Relaxed crystal structures

ScRhSb (F-43m), relaxed in PBEsol:
{"group": "F-43m", "cell": {"a": 6.242}, "sites": [["Sc", "4a", 0, 0, 0], ["Sb", "4b", 0.5, 0.5, 0.5], ["Rh", "4c", 0.25, 0.25, 0.25]]}

Zr2TcRhSb2 (P-4m2), relaxed in r2SCAN:
{"group": "P-4m2", "cell": {"a": 4.507, "c": 6.288}, "sites": [["Tc", "1a", 0, 0, 0], ["Rh", "1c", 0.5, 0.5, 0.5], ["Zr", "2g", 0, 0.5, 0.2574], ["Sb", "2g", 0, 0.5, 0.7617]]}

TcSb2 (I4/mcm), relaxed in r2SCAN:
{"group": "I4/mcm", "cell": {"a": 6.329, "c": 6.06}, "sites": [["Tc", "4a", 0, 0, 0.25], ["Sb", "8h", 0.1621, 0.6621, 0]]}

NbTcSb (I4/mmm), relaxed in r2SCAN:
{"group": "I4/mmm", "cell": {"a": 4.214, "c": 12.849}, "sites": [["Tc", "4c", 0, 0.5, 0], ["Sb", "4e", 0, 0, 0.1427], ["Nb", "4e", 0, 0, 0.3652]]}

SbSe2 (P-3m1), relaxed in PBEsol:
{"group": "P-3m1", "cell": {"a": 3.849, "c": 5.836}, "sites": [["Sb", "1a", 0, 0, 0], ["Se", "2d", "1/3", "2/3", 0.2895]]}

SbS2 (P-3m1), relaxed in PBEsol:
{"group": "P-3m1", "cell": {"a": 3.682, "c": 5.888}, "sites": [["Sb", "1a", 0, 0, 0], ["S", "2d", "1/3", "2/3", 0.2638]]}

SbSeS (P3m1), relaxed in PBEsol:
{"group": "P3m1", "cell": {"a": 3.758, "c": 5.907}, "sites": [["Sb", "1a", 0, 0, 0], ["S", "1b", "1/3", "2/3", 0.262], ["Se", "1c", "2/3", "1/3", 0.714]]}

SbSeS (R3m), relaxed in PBEsol:
{"group": "R3m", "cell": {"a": 3.761, "c": 17.584}, "sites": [["Sb", "3a", 0, 0, 0], ["S", "3a", 0, 0, 0.245], ["Se", "3a", 0, 0, 0.7627]]}

SbSeS (P3m1), relaxed in r2SCAN:
{"group": "P3m1", "cell": {"a": 3.787, "c": 6.331}, "sites": [["Sb", "1a", 0, 0, 0], ["S", "1b", "1/3", "2/3", 0.2415], ["Se", "1c", "2/3", "1/3", 0.7358]]}

SbS2 (R-3m), relaxed in r2SCAN:
{"group": "R-3m", "cell": {"a": 3.72, "c": 18.129}, "sites": [["Sb", "3a", 0, 0, 0], ["S", "6c", 0, 0, 0.2484]]}
